Relaxed surfaces of TiPt5Si (P4/mmm)

Miller indices refer to the conventional cell with roughly a = 3.9 Å, c = 6.8 Å. A slab's termination, or an adsorbate's site, needn't be the most stable one. Unless it was free, the lattice is the bulk crystal's, which may come from another functional.

A (001) slab (20 Pt, 4 Si and 4 Ti atoms), relaxed in r2SCAN:
28
Lattice="5.5851 0 0 0 5.5851 0 0 0 28.355" pbc="T T F"
Si 2.793 0 7.639
Pt 1.36 1.433 8.831
Pt 4.225 1.433 8.831
Pt 1.36 4.152 8.831
Pt 4.225 4.152 8.831
Ti 0 0 10.704
Ti 2.793 2.793 10.704
Pt 2.793 0 10.75
Pt 0 2.793 10.757
Pt 1.398 1.394 12.709
Pt 4.187 1.394 12.709
Pt 1.398 4.191 12.709
Pt 4.187 4.191 12.709
Si 2.793 0 14.188
Si 0 2.793 14.167
Pt 1.394 1.398 15.646
Pt 4.191 1.398 15.646
Pt 1.394 4.187 15.646
Pt 4.191 4.187 15.646
Pt 2.793 0 17.598
Pt 0 2.793 17.605
Ti 0 0 17.651
Ti 2.793 2.793 17.651
Pt 1.433 1.36 19.524
Pt 4.152 1.36 19.524
Pt 1.433 4.225 19.524
Pt 4.152 4.225 19.524
Si 0 2.793 20.716

A (001) slab (10 Pt, 2 Si and 2 Ti atoms), relaxed in r2SCAN with the first 7 atoms held:
14
Lattice="3.9493 0 0 0 3.9493 0 0 0 26.8828" pbc="T T F"
Ti 0 0 10.764
Pt 1.975 1.975 10.764
Pt 1.975 0 12.705
Pt 0 1.975 12.705
Si 1.975 1.975 14.177
Pt 1.975 0 15.65
Pt 0 1.975 15.65
Si 1.975 1.975 7.434
Pt 1.975 0 8.787
Pt 0 1.975 8.787
Pt 1.975 1.975 17.618
Ti 0 0 17.671
Pt 1.975 0 19.439
Pt 0 1.975 19.439

A (112) slab (25 Pt, 5 Si and 5 Ti atoms), relaxed in r2SCAN:
35
Lattice="5.5851 0 0 0 8.8209 0 0 0 23.6431" pbc="T T F"
Pt 1.424 2.899 7.376
Pt 4.161 2.899 7.376
Si 0 0.816 7.498
Pt 2.793 5.191 7.476
Ti 0 5.236 7.681
Pt 1.369 7.605 7.67
Pt 4.216 7.605 7.67
Pt 1.397 1.093 9.494
Pt 4.188 1.093 9.494
Ti 2.793 3.503 9.566
Si 2.793 7.906 9.594
Pt 0 3.464 9.699
Pt 1.404 5.871 9.853
Pt 4.181 5.871 9.853
Pt 1.402 8.186 11.637
Pt 4.183 8.186 11.637
Ti 0 1.748 11.822
Pt 2.793 1.748 11.822
Si 0 6.159 11.822
Pt 1.402 4.132 12.006
Pt 4.183 4.132 12.006
Pt 1.404 6.447 13.79
Pt 4.181 6.447 13.79
Pt 0 0.032 13.944
Si 2.793 4.411 14.049
Pt 1.397 2.403 14.149
Pt 4.188 2.403 14.149
Ti 2.793 8.814 14.078
Pt 1.369 4.712 15.973
Pt 4.216 4.712 15.973
Ti 0 7.081 15.962
Si 0 2.681 16.145
Pt 2.793 7.127 16.167
Pt 1.424 0.597 16.267
Pt 4.161 0.597 16.267

A (113) slab (60 Pt, 12 Si and 12 Ti atoms), relaxed in r2SCAN:
84
Lattice="5.5851 0 0 0 21.6148 0 0 0 25.285" pbc="T T F"
Si 0 0.347 7.553
Pt 1.465 2.163 7.613
Pt 4.12 2.163 7.613
Pt 1.398 12.932 7.728
Pt 4.187 12.932 7.728
Pt 2.793 4.349 8.229
Pt 0 15.104 8.21
Ti 0 4.325 8.426
Ti 2.793 15.064 8.478
Pt 1.363 6.608 8.886
Pt 4.222 6.608 8.886
Pt 1.42 17.356 8.895
Pt 4.166 17.356 8.895
Si 0 8.614 9.076
Si 2.793 19.321 9.08
Pt 1.413 10.605 9.347
Pt 4.172 10.605 9.347
Pt 1.428 21.348 9.295
Pt 4.157 21.348 9.295
Ti 2.793 2.183 9.909
Ti 0 12.911 9.884
Pt 0 2.051 10.002
Pt 2.793 12.832 10.047
Pt 1.4 4.421 10.661
Pt 4.185 4.421 10.661
Pt 1.384 15.212 10.702
Pt 4.201 15.212 10.702
Si 2.793 6.483 10.822
Si 0 17.264 10.855
Pt 1.395 8.484 11.112
Pt 4.19 8.484 11.112
Pt 1.392 19.291 11.129
Pt 4.193 19.291 11.129
Pt 2.793 21.592 11.714
Pt 0 10.764 11.757
Ti 2.793 10.751 11.756
Ti 0 21.572 11.78
Pt 1.397 2.263 12.395
Pt 4.188 2.263 12.395
Pt 1.392 13.066 12.431
Pt 4.193 13.066 12.431
Si 0 4.314 12.635
Si 2.793 15.104 12.65
Pt 1.401 6.351 12.854
Pt 4.185 6.351 12.854
Pt 1.395 17.155 12.89
Pt 4.19 17.155 12.89
Ti 0 8.667 13.529
Pt 2.793 8.654 13.528
Ti 2.793 19.46 13.505
Pt 0 19.441 13.571
Pt 1.4 0.127 14.156
Pt 4.185 0.127 14.156
Pt 1.398 10.934 14.173
Pt 4.188 10.934 14.173
Si 2.793 2.154 14.43
Si 0 12.935 14.463
Pt 1.409 4.206 14.583
Pt 4.177 4.206 14.583
Pt 1.393 14.996 14.624
Pt 4.192 14.996 14.624
Pt 0 6.586 15.239
Pt 2.793 17.366 15.283
Ti 2.793 6.507 15.401
Ti 0 17.235 15.376
Pt 1.38 8.813 15.938
Pt 4.205 8.813 15.938
Pt 1.365 19.684 15.99
Pt 4.22 19.684 15.99
Si 0 0.096 16.205
Si 2.793 10.803 16.209
Pt 1.373 2.062 16.39
Pt 4.212 2.062 16.39
Pt 1.429 12.81 16.399
Pt 4.156 12.81 16.399
Ti 0 4.353 16.807
Ti 2.793 15.093 16.859
Pt 2.793 4.313 17.075
Pt 0 15.069 17.056
Pt 1.394 6.486 17.557
Pt 4.191 6.486 17.557
Pt 1.328 17.255 17.672
Pt 4.257 17.255 17.672
Si 2.793 19.071 17.732

A (111) slab (40 Pt, 8 Si and 8 Ti atoms), relaxed in r2SCAN:
56
Lattice="5.5851 0 0 0 14.753 0 0 0 25.0388" pbc="T T F"
Si 0 1.904 7.553
Pt 1.399 0.134 8.122
Pt 4.186 0.134 8.122
Pt 1.452 7.561 8.269
Pt 4.133 7.561 8.269
Pt 0 5.29 8.641
Pt 2.793 12.552 8.625
Ti 0 12.632 8.802
Ti 2.793 5.369 8.883
Pt 1.403 3.002 9.092
Pt 4.182 3.002 9.092
Pt 1.436 10.328 9.136
Pt 4.149 10.328 9.136
Si 2.793 1.081 9.857
Si 0 8.507 9.928
Pt 1.408 13.905 10.684
Pt 4.177 13.905 10.684
Pt 1.383 6.555 10.79
Pt 4.202 6.555 10.79
Ti 0 4.223 11.109
Ti 2.793 11.548 11.09
Pt 2.793 4.213 11.245
Pt 0 11.563 11.195
Pt 1.401 1.889 11.72
Pt 4.184 1.889 11.72
Pt 1.396 9.267 11.798
Pt 4.189 9.267 11.798
Si 0 14.732 12.463
Si 2.793 7.374 12.575
Pt 1.397 12.839 13.241
Pt 4.188 12.839 13.241
Pt 1.391 5.463 13.319
Pt 4.194 5.463 13.319
Pt 0 3.14 13.794
Pt 2.793 10.543 13.844
Ti 2.793 3.13 13.93
Ti 0 10.558 13.948
Pt 1.409 0.798 14.249
Pt 4.176 0.798 14.249
Pt 1.384 8.201 14.355
Pt 4.201 8.201 14.355
Si 2.793 13.598 15.111
Si 0 6.272 15.182
Pt 1.389 4.35 15.947
Pt 4.196 4.35 15.947
Pt 1.357 11.778 15.902
Pt 4.228 11.778 15.902
Ti 0 1.984 16.156
Ti 2.793 9.474 16.236
Pt 2.793 2.063 16.398
Pt 0 9.554 16.414
Pt 1.341 14.545 16.77
Pt 4.244 14.545 16.77
Pt 1.394 7.219 16.917
Pt 4.191 7.219 16.917
Si 2.793 5.449 17.486
